Relaxed surfaces of Pd9Rh2Pt4Te30Cs2 (P-31m)

Miller indices refer to the conventional cell with roughly a = 7.0 Å, c = 29.7 Å. A slab's termination, or an adsorbate's site, needn't be the most stable one. Unless it was free, the lattice is the bulk crystal's, which may come from another functional.

A (0001) slab with OH added as an adsorbate (2 Cs, 1 H, 1 O, 9 Pd, 4 Pt, 2 Rh and 30 Te atoms), relaxed in r2SCAN with the first 25 atoms held:
49
Lattice="7.0296 0 0 -3.5148 6.0878 0 0 0 46.2731" pbc="T T F"
Cs 3.515 2.029 7.252
Te -1.112 2.006 9.941
Te 2.334 4.122 9.941
Te -1.222 6.048 9.941
Rh 0 0 11.315
Pt 3.515 2.029 11.252
Pt 0 4.059 11.303
Te 4.708 0.014 12.631
Te 1.173 2.003 12.631
Te 4.663 4.07 12.631
Te 2.337 -0.001 15.275
Te -1.168 2.024 15.275
Te 2.346 4.064 15.275
Pd 0 0 16.633
Pd 3.515 2.029 16.628
Pd 0 4.059 16.629
Te 4.685 0 18.015
Te 1.172 2.03 18.015
Te -2.343 4.058 18.015
Te 2.344 0 20.508
Te -1.172 2.03 20.508
Te 2.343 4.057 20.508
Pd 0 0 21.887
Pd 3.515 2.029 21.887
Pd 0 4.059 21.886
Te 4.682 0.005 23.259
Te 1.159 2.03 23.284
Te 4.685 4.052 23.26
Te -1.087 2.059 25.721
Te 2.409 0.041 25.758
Te 2.408 4.075 25.761
Pd 0.054 0.031 27.125
Pd 3.575 2.058 27.128
Pd 0.054 4.085 27.126
Te 4.735 0.035 28.463
Te 1.184 2.055 28.53
Te -2.298 4.083 28.463
Te 2.441 0.028 31.144
Te -0.917 2.036 31.054
Te 2.475 4.098 31.144
Pt 3.64 2.054 32.384
Rh 0.13 0.034 32.455
Pt 0.123 4.066 32.481
Te 4.822 0.062 33.749
Te -2.283 4.073 33.768
Te 1.269 2.012 33.893
H -0.669 1.181 35.661
O -0.015 1.848 35.901
Cs -0.116 4.433 36.717

A (0001) slab with OH added as an adsorbate (2 Cs, 1 H, 1 O, 9 Pd, 4 Pt, 2 Rh and 30 Te atoms), relaxed in r2SCAN with the first 25 atoms held:
49
Lattice="7.0296 0 0 -3.5148 6.0878 0 0 0 46.2731" pbc="T T F"
Cs 3.515 2.029 7.252
Te -1.112 2.006 9.941
Te 2.334 4.122 9.941
Te -1.222 6.048 9.941
Rh 0 0 11.315
Pt 3.515 2.029 11.252
Pt 0 4.059 11.303
Te 4.708 0.014 12.631
Te 1.173 2.003 12.631
Te 4.663 4.07 12.631
Te 2.337 -0.001 15.275
Te -1.168 2.024 15.275
Te 2.346 4.064 15.275
Pd 0 0 16.633
Pd 3.515 2.029 16.628
Pd 0 4.059 16.629
Te 4.685 0 18.015
Te 1.172 2.03 18.015
Te -2.343 4.058 18.015
Te 2.344 0 20.508
Te -1.172 2.03 20.508
Te 2.343 4.057 20.508
Pd 0 0 21.887
Pd 3.515 2.029 21.887
Pd 0 4.059 21.886
Te 4.691 0.012 23.282
Te 1.169 2.035 23.26
Te -2.338 4.058 23.261
Te 5.844 1.981 25.715
Te 2.33 4.03 25.754
Te -1.168 6.049 25.753
Pd 3.516 2.003 27.12
Pd -0.003 4.029 27.123
Pd 3.512 6.065 27.12
Te 4.705 0.011 28.516
Te 1.168 2.011 28.46
Te 4.694 4.039 28.459
Te 5.786 1.824 31.04
Te 2.29 3.976 31.148
Te -1.226 5.954 31.134
Pt 3.483 1.91 32.441
Pt -0.041 3.945 32.431
Rh 3.464 5.985 32.434
Te 1.138 1.886 33.751
Te 4.62 3.992 33.751
Te 1.205 6.034 33.873
O 5.29 1.351 35.803
H 4.42 1.772 35.804
Cs -0.186 3.6 36.631

A (0001) slab with O2H added as an adsorbate (2 Cs, 1 H, 2 O, 9 Pd, 4 Pt, 2 Rh and 30 Te atoms), relaxed in r2SCAN with the first 25 atoms held:
50
Lattice="7.0296 0 0 -3.5148 6.0878 0 0 0 46.2731" pbc="T T F"
Cs 3.515 2.029 7.252
Te -1.112 2.006 9.941
Te 2.334 4.122 9.941
Te -1.222 6.048 9.941
Rh 0 0 11.315
Pt 3.515 2.029 11.252
Pt 0 4.059 11.303
Te 4.708 0.014 12.631
Te 1.173 2.003 12.631
Te 4.663 4.07 12.631
Te 2.337 -0.001 15.275
Te -1.168 2.024 15.275
Te 2.346 4.064 15.275
Pd 0 0 16.633
Pd 3.515 2.029 16.628
Pd 0 4.059 16.629
Te 4.685 0 18.015
Te 1.172 2.03 18.015
Te -2.343 4.058 18.015
Te 2.344 0 20.508
Te -1.172 2.03 20.508
Te 2.343 4.057 20.508
Pd 0 0 21.887
Pd 3.515 2.029 21.887
Pd 0 4.059 21.886
Te 1.17 2.034 23.262
Te 4.675 4.057 23.281
Te 1.168 6.083 23.261
Te 2.393 4.051 25.72
Te -1.136 2.031 25.757
Te -1.136 6.072 25.756
Pd 3.54 2.024 27.124
Pd 0.03 4.051 27.127
Pd -3.49 6.078 27.123
Te 1.189 2.026 28.468
Te 4.674 4.051 28.513
Te 1.193 6.076 28.465
Te -1.023 2.01 31.138
Te 2.559 4.076 31.056
Te -1.067 6.067 31.145
Pt 3.64 2.033 32.449
Pt 0.124 4.047 32.422
Rh -3.384 6.071 32.446
Te 4.825 0.005 33.749
Te 1.269 1.997 33.776
Te -2.275 4.067 33.853
O 3.051 4.029 35.687
H 3.278 5.912 35.89
O 3.374 5.182 36.526
Cs 0.458 4.146 36.736

A (0001) slab (2 Cs, 9 Pd, 4 Pt, 2 Rh and 30 Te atoms), relaxed in r2SCAN with the first 25 atoms held:
47
Lattice="7.0296 0 0 -3.5148 6.0878 0 0 0 46.2731" pbc="T T F"
Cs 3.515 2.029 7.252
Te -1.112 2.006 9.941
Te 2.334 4.122 9.941
Te -1.222 6.048 9.941
Rh 0 0 11.315
Pt 3.515 2.029 11.252
Pt 0 4.059 11.303
Te 4.708 0.014 12.631
Te 1.173 2.003 12.631
Te 4.663 4.07 12.631
Te 2.337 -0.001 15.275
Te -1.168 2.024 15.275
Te 2.346 4.064 15.275
Pd 0 0 16.633
Pd 3.515 2.029 16.628
Pd 0 4.059 16.629
Te 4.685 0 18.015
Te 1.172 2.03 18.015
Te -2.343 4.058 18.015
Te 2.344 0 20.508
Te -1.172 2.03 20.508
Te 2.343 4.057 20.508
Pd 0 0 21.887
Pd 3.515 2.029 21.887
Pd 0 4.059 21.886
Te 4.684 0 23.272
Te 1.171 2.031 23.272
Te 4.686 4.057 23.272
Te 2.353 0.003 25.716
Te -1.163 2.031 25.716
Te 2.351 4.058 25.716
Pd 0.007 0.001 27.101
Pd 3.523 2.031 27.107
Pd 0.006 4.06 27.107
Te 4.7 0.001 28.46
Te 1.176 2.025 28.459
Te -2.341 4.066 28.462
Te -1.138 2.014 31.092
Te 2.355 4.084 31.092
Te -1.183 6.074 31.091
Pt 3.525 2.028 32.421
Rh -3.503 6.087 32.409
Pt 0.01 4.057 32.469
Te 4.748 0.038 33.785
Te 1.191 1.965 33.786
Te 4.637 4.082 33.786
Cs 0.011 4.057 36.482
